Relaxed structures: amorphous Fe76B16Zr8

A learned potential made each cell by melting and quenching, and DFT then relaxed it at 0 K.

A cell of the glass, with its volume free (16 B, 76 Fe and 8 Zr atoms), relaxed in r2SCAN:
100
Lattice="10.5637 0 0 0 10.5637 0 0 0 10.5637" pbc="T T T"
Fe 9.832 6.887 0.004
Fe 5.151 7.862 0.031
B 7.987 5.284 0.171
Fe 1.454 10.382 0.201
Fe 7.455 10.372 0.483
Zr 5.708 3.585 0.635
Fe 1.374 6.094 0.897
Fe 9.758 4.47 0.981
Fe 6.259 6.221 1.208
Fe 9.853 0.245 1.434
B 8.351 6.427 1.409
Fe 3.778 5.556 1.505
Fe 8.351 2.223 1.603
Fe 2.938 8.184 1.575
Fe 8.394 8.482 1.563
Fe 3.543 10.561 1.574
Fe 0.348 8.438 1.683
Fe 1.505 1.387 1.903
Fe 5.869 9.087 1.942
Fe 3.461 2.815 1.977
Fe 5.594 1.311 2.14
B 10.396 2.547 2.109
Fe 1.339 4.118 2.128
Fe 7.783 4.613 2.368
Fe 10.094 6.241 2.607
Fe 7.648 0.127 2.883
Fe 5.45 4.346 3.126
Fe 2.037 6.558 3.137
Fe 7.416 6.876 3.261
Fe 1.398 9.951 3.263
Fe 9.879 1.083 3.628
Fe 9.6 3.733 3.595
Fe 9.37 9.127 3.589
Fe 4.176 9.467 3.647
Fe 3.295 1.125 3.77
Zr 4.623 6.884 3.826
B 4.629 2.678 3.884
Fe 3.029 4.335 3.856
Fe 7.617 2.401 3.99
Fe 1.281 2.531 3.979
Fe 0.433 7.62 4.449
Fe 6.707 8.949 4.389
Fe 5.767 0.858 4.509
Fe 0.767 4.954 4.643
Fe 9.061 6.065 4.745
Fe 7.159 4.693 4.755
B 5.85 3.078 5.136
Fe 2.512 9.062 5.324
Fe 8.114 0.119 5.374
B 3.981 0.072 5.514
Fe 4.418 4.592 5.627
Fe 1.805 0.844 5.72
Fe 10.096 2.073 5.734
Fe 6.483 6.886 5.713
Fe 10.472 9.972 5.716
Fe 2.425 6.313 5.816
Fe 4.046 2.152 5.887
Fe 8.939 8.173 5.881
Fe 4.747 8.695 6.192
Fe 7.454 2.359 6.431
Fe 9.2 4.224 6.357
B 4.453 6.558 6.438
B 1.06 7.966 6.366
Fe 0.066 6.201 6.597
Fe 5.806 0.354 6.764
Zr 1.851 3.38 6.844
Fe 6.267 4.724 6.911
B 9.04 0.899 7.008
Fe 7.083 8.852 7.064
B 1.425 9.491 7.1
Fe 8.132 6.273 7.269
B 8.984 9.754 7.469
Fe 2.857 7.9 7.762
Zr 3.228 0.354 7.932
Fe 0.312 0.552 7.938
B 7.802 3.919 7.99
Fe 3.861 5.215 7.969
Fe 10.308 8.155 8.039
Fe 9.397 2.581 8.105
Fe 5.476 7.017 8.187
Zr 5.472 2.653 8.392
Fe 7.676 0.476 8.53
Fe 5.488 9.436 8.691
Zr 1.156 5.572 8.828
B 1.385 9.508 8.823
Fe 9.237 5.136 9.003
Fe 6.67 5.25 9.218
Zr 7.749 7.975 9.531
Fe 9.821 9.797 9.819
Fe 8.082 3.278 9.927
Fe 3.244 6.719 9.917
Fe 3.406 9.315 9.977
Fe 3.117 4.153 10.139
B 4.889 5.638 10.05
Fe 1.275 7.996 10.063
B 8.75 1.264 10.228
Zr 0.44 2.443 10.221
B 6.991 1.657 10.35
Fe 5.243 0.539 10.368
Fe 3.201 1.775 10.361

A cell of the glass, with its volume free (16 B, 76 Fe and 8 Zr atoms), relaxed in r2SCAN:
100
Lattice="10.5294 0 0 0 10.5294 0 0 0 10.5294" pbc="T T T"
Fe 2.139 5.099 0.015
Zr 4.961 4.168 0.277
Fe 2.774 2.751 0.631
Fe 5.459 6.937 0.567
Fe 0.497 9.6 0.809
Fe 5.546 1.397 1.033
Fe 0.627 1.72 0.957
Zr 10.033 4.381 0.971
Fe 5.453 9.423 1.08
Fe 7.345 3.206 1.212
Fe 9.778 7.585 1.165
Fe 7.792 8.967 1.275
Fe 3.098 0.209 1.475
Fe 7.905 6.183 1.489
Fe 1.597 7.063 1.664
Zr 8.712 1.006 1.852
Fe 3.752 6.128 1.95
B 2.006 9.173 2.253
B 1.968 1.859 2.497
Fe 1.9 4.099 2.509
B 9.627 9.247 2.465
B 5.792 3.379 2.576
Fe 6.003 5.378 2.602
B 4.792 0.083 2.726
Fe 4.026 2.066 2.716
Fe 10.485 6.071 2.904
Fe 3.867 8.457 2.86
Fe 0.659 0.212 2.984
Fe 6.22 7.632 3.012
Fe 6.692 9.949 3.236
Fe 10.478 2.535 3.396
Fe 8.6 7.598 3.391
Fe 6.473 1.774 3.603
Fe 4.043 4.26 3.567
Fe 0.667 8.346 3.639
Zr 8.333 4.325 3.674
Fe 2.369 6.269 3.868
Fe 2.743 10.419 4.056
Fe 9.197 10.024 4.396
Fe 2.343 2.399 4.465
Fe 0.488 4.578 4.555
B 4.54 2.423 4.685
B 9.522 6.27 4.721
Fe 4.782 6.36 4.724
B 7.394 8.561 4.748
Fe 4.911 0.427 4.785
Fe 6.004 4.084 4.81
B 2.425 4.447 4.902
Fe 8.447 1.726 5.077
Fe 5.33 8.697 5.118
Fe 2.879 8.132 5.223
Fe 7.281 6.388 5.307
Fe 0.401 1.302 5.444
B 9.815 3.198 5.513
Fe 7.178 10.438 5.74
Fe 0.86 6.723 5.775
Fe 9.278 8.047 5.759
Fe 3.893 3.691 6.099
Fe 0.943 9.438 6.114
B 3.795 9.828 6.138
Fe 5.941 2.169 6.2
Fe 7.77 3.648 6.355
Fe 9.591 5.163 6.44
Fe 3.1 5.831 6.434
Fe 3.268 1.349 6.471
Fe 1.29 3.502 6.621
B 7.659 1.415 7.131
Fe 4.45 7.838 7.143
Fe 9.365 10.406 7.163
Zr 7.138 8.419 7.348
Fe 5.38 0.153 7.445
Fe 9.535 2.452 7.553
Zr 5.738 5.137 7.578
Fe 1.189 1.096 7.699
B 4.72 2.643 7.678
Fe 2.149 7.754 7.702
Fe 10.165 7.449 7.814
Fe 8.154 6.176 7.982
Fe 1.449 5.452 8.096
Fe 3.199 9.965 8.135
B 8.093 4.035 8.306
Fe 3.157 3.761 8.506
Fe 6.55 2.675 8.703
Fe 0.856 9.41 8.748
Fe 9.942 4.815 8.876
Fe 3.71 6.236 9.1
Fe 5.24 8.624 9.205
Fe 0.934 2.946 9.322
Fe 4.219 1.747 9.416
Fe 10.046 0.706 9.54
Zr 7.17 0.235 9.586
Fe 9.213 8.832 9.596
Fe 2.119 0.63 9.876
Fe 8.776 2.682 9.878
Fe 0.702 6.996 9.874
Fe 7.315 7.509 9.91
Fe 7.55 4.901 10.042
B 9.132 6.458 9.956
B 4.476 10.421 10.016
Zr 2.995 8.435 10.507

A cell of the glass, with its volume free (16 B, 76 Fe and 8 Zr atoms), relaxed in r2SCAN:
100
Lattice="10.5197 0 0 0 10.5197 0 0 0 10.5197" pbc="T T T"
Fe 10.175 4.917 0.244
B 7.654 7.362 0.191
Fe 1.333 6.893 0.402
Fe 3.694 3.936 0.457
Fe 3.593 6.325 0.494
Fe 3.981 1.614 0.583
Fe 6.043 5.446 0.574
Fe 9.722 7.721 0.647
Zr 7.346 1.168 0.651
Fe 5.439 9.897 0.74
Fe 3.171 8.663 0.95
Fe 7.984 3.925 1.001
Fe 1.781 0.415 1.067
Fe 9.893 2.22 1.283
Fe 9.997 10.049 1.444
B 1.101 8.668 1.536
Fe 7.809 9.044 1.527
Fe 1.707 4.978 1.628
Fe 5.774 3.283 1.671
Fe 5.968 7.536 1.747
Fe 8.338 6.243 1.767
B 3.638 10.478 1.853
Fe 1.883 2.77 2.109
B 10.426 6.021 2.088
B 4.093 7.334 2.234
B 3.9 2.972 2.413
Fe 4.339 5.209 2.515
Fe 5.327 1.084 2.607
B 8.893 0.847 2.7
Fe 9.584 4.089 2.874
Fe 2.221 7.2 2.902
Fe 0.408 1.12 3.074
Fe 7.589 2.536 3.092
Fe 10.24 7.89 3.101
Fe 6.668 5.265 3.163
Fe 4.541 9.26 3.215
Fe 1.788 9.618 3.25
Fe 3.049 1.248 3.469
Fe 7.204 10.506 3.576
Fe 7.38 7.951 3.652
Fe 0.877 5.512 3.979
Fe 5.173 2.959 4.089
Fe 2.932 4.236 4.085
Fe 4.808 6.992 4.133
Fe 9.558 9.863 4.148
Fe 8.919 6.096 4.195
Fe 0.984 2.937 4.387
B 3.129 8.314 4.57
B 4.861 0.724 4.68
Fe 9.207 1.766 4.777
Fe 7.389 4.05 5.06
Fe 0.966 0.682 5.363
Fe 6.621 1.548 5.447
Fe 9.784 4.192 5.378
Fe 5.019 4.916 5.355
Fe 1.073 8.559 5.393
Fe 3.234 10.201 5.354
Fe 2.733 6.404 5.457
Fe 6.822 6.541 5.513
Zr 5.819 9.097 5.727
Fe 8.853 8.159 5.806
Zr 3.212 2.317 6.007
Fe 0.172 6.472 6.028
B 0.191 2.598 6.311
B 3.193 8.361 6.316
B 10.06 9.887 6.288
Fe 1.394 4.498 6.434
Fe 8.008 10.425 6.61
Fe 8.416 2.81 6.797
Fe 8.556 5.604 6.884
Fe 4.773 6.938 6.883
Fe 5.718 3.131 7.132
Fe 4.842 0.686 7.221
Fe 3.521 4.692 7.239
Fe 9.872 1.132 7.474
B 4.124 9.14 7.598
Fe 6.366 5.327 7.652
Fe 7.466 7.7 7.706
Zr 1.791 10.189 7.681
Fe 1.376 2.41 8.071
Fe 10.175 4.104 8.059
Fe 7.136 1.545 8.301
B 7.645 3.847 8.335
Zr 2.662 7.279 8.449
Fe 6.188 9.909 8.54
Zr 10.196 6.965 8.573
Fe 3.72 2.522 8.794
Fe 4.578 5.159 9.142
Zr 8.795 9.621 9.193
Fe 1.878 4.877 9.266
B 5.35 1.114 9.453
Fe 8.963 2.73 9.521
Zr 5.521 7.696 9.52
Fe 3.765 10.175 9.514
Fe 8.029 5.542 9.583
B 2.258 1.179 9.682
Fe 6.05 3.269 9.739
Fe 0.098 0.888 9.803
Fe 1.008 9.117 10.014
Fe 1.359 2.898 10.377

A cell of the glass, with its volume free (16 B, 76 Fe and 8 Zr atoms), relaxed in r2SCAN:
100
Lattice="10.5579 0 0 0 10.5579 0 0 0 10.5579" pbc="T T T"
Fe 2.015 3.924 0.027
B 2.354 0.68 0.229
Zr 1.448 8.725 0.159
Fe 5.998 10.275 0.185
Fe 4.52 8.352 0.33
B 8.048 9.62 0.336
Fe 4.377 1.578 0.434
Fe 7.992 4.932 0.363
Fe 9.784 3.303 0.48
Fe 8.385 1.123 0.599
Fe 0.579 1.401 0.745
Fe 3.06 6.347 0.701
Fe 9.288 7.825 0.71
Fe 7.019 7.865 0.933
B 3.509 10.099 0.914
Zr 5.113 4.101 1.171
B 7.745 3.12 1.33
Zr 0.257 5.718 1.304
B 0.804 3.189 1.91
Fe 6.495 1.647 2.133
Fe 2.652 2.132 2.07
B 5.468 8.725 2.095
Fe 4.977 6.694 2.319
Zr 9.723 10.114 2.313
Fe 1.922 10.428 2.258
Fe 7.206 5.742 2.376
Fe 7.116 9.905 2.414
Fe 4.697 0.101 2.473
Fe 3.335 8.532 2.473
Fe 9.312 2.22 2.564
Fe 2.615 4.614 2.59
B 2.27 6.725 2.603
Fe 0.725 8.122 2.724
B 6.764 7.834 2.979
Fe 8.913 7.276 3.192
Fe 4.586 2.492 3.461
Fe 10.392 4.103 3.542
Fe 0.812 1.606 3.693
Fe 5.082 4.795 3.874
Zr 7.421 3.494 3.974
B 0.99 9.922 3.961
Fe 0.867 6.114 4.143
Fe 5.163 8.666 4.165
Fe 3.543 6.415 4.293
Fe 6.108 0.664 4.54
Fe 6.655 6.56 4.606
Fe 2.211 8.378 4.644
Fe 7.659 9.03 4.587
Zr 3.208 0.4 4.694
Fe 2.7 3.62 4.832
Fe 8.611 0.637 4.862
Fe 10.171 8.499 4.894
Fe 9.003 5.514 4.991
B 5.26 3.375 5.295
Fe 9.851 2.584 5.423
B 8.442 7.413 5.643
Fe 0.408 0.103 5.735
B 5.163 9.606 6.002
Fe 0.617 4.37 6.124
Fe 1.989 6.286 6.195
Fe 6.571 4.862 6.298
Fe 4.253 5.055 6.281
Fe 3.992 7.881 6.313
Fe 6.523 8.009 6.497
B 5.155 0.626 6.564
Fe 1.593 1.959 6.67
Fe 4.07 2.404 6.654
Fe 10.242 6.618 6.745
Fe 7.085 10.348 6.763
Zr 6.961 2.313 6.915
Fe 8.886 4.183 7.013
Fe 8.997 9.004 7.041
Fe 3.239 0.011 7.269
Fe 9.569 1.043 7.46
Fe 8.032 6.489 7.536
Zr 1.258 8.752 7.476
Fe 2.465 4.15 7.679
B 3.28 6.258 7.653
Fe 5.408 6.526 7.912
Fe 5.315 9.237 8.197
Fe 5.231 1.054 8.621
Fe 0.422 3.031 8.675
Fe 4.876 3.373 8.788
Fe 6.966 4.695 8.809
Fe 1.1 0.555 8.867
Fe 3.467 7.789 8.94
Fe 7.687 0.358 8.999
Fe 2.862 2.084 9.045
Fe 1.44 6.209 8.997
Fe 9.867 7.536 9.018
Fe 8.542 2.876 9.079
Fe 9.698 5.187 9.144
Fe 7.486 8.473 9.077
Fe 3.787 5.292 9.35
Fe 3.457 10.155 9.47
B 9.834 1.405 9.626
B 7.993 6.575 9.735
Fe 9.752 9.879 9.682
Fe 6.571 2.365 10.199
Fe 5.743 6.36 10.304
